Relaxed crystal structures

YCo5P3 (Pnma), relaxed in r2SCAN:
{"group": "Pnma", "cell": {"a": 11.659, "b": 3.652, "c": 10.189}, "sites": [["Y", "4c", 0.202, 0.25, 0.0821], ["Co", "4c", 0.1756, 0.25, 0.7792], ["Co", "4c", 0.1974, 0.25, 0.3828], ["Co", "4c", 0.4328, 0.25, 0.9673], ["Co", "4c", 0.488, 0.25, 0.5935], ["Co", "4c", 0.4918, 0.25, 0.2125], ["P", "4c", 0.1127, 0.25, 0.5809], ["P", "4c", 0.3675, 0.25, 0.7717], ["P", "4c", 0.3919, 0.25, 0.3971]]}

YCo2Sn (Fm-3m), relaxed in r2SCAN:
{"group": "Fm-3m", "cell": {"a": 6.477}, "sites": [["Y", "4b", 0.5, 0.5, 0.5], ["Co", "8c", 0.25, 0.25, 0.25], ["Sn", "4a", 0, 0, 0]]}
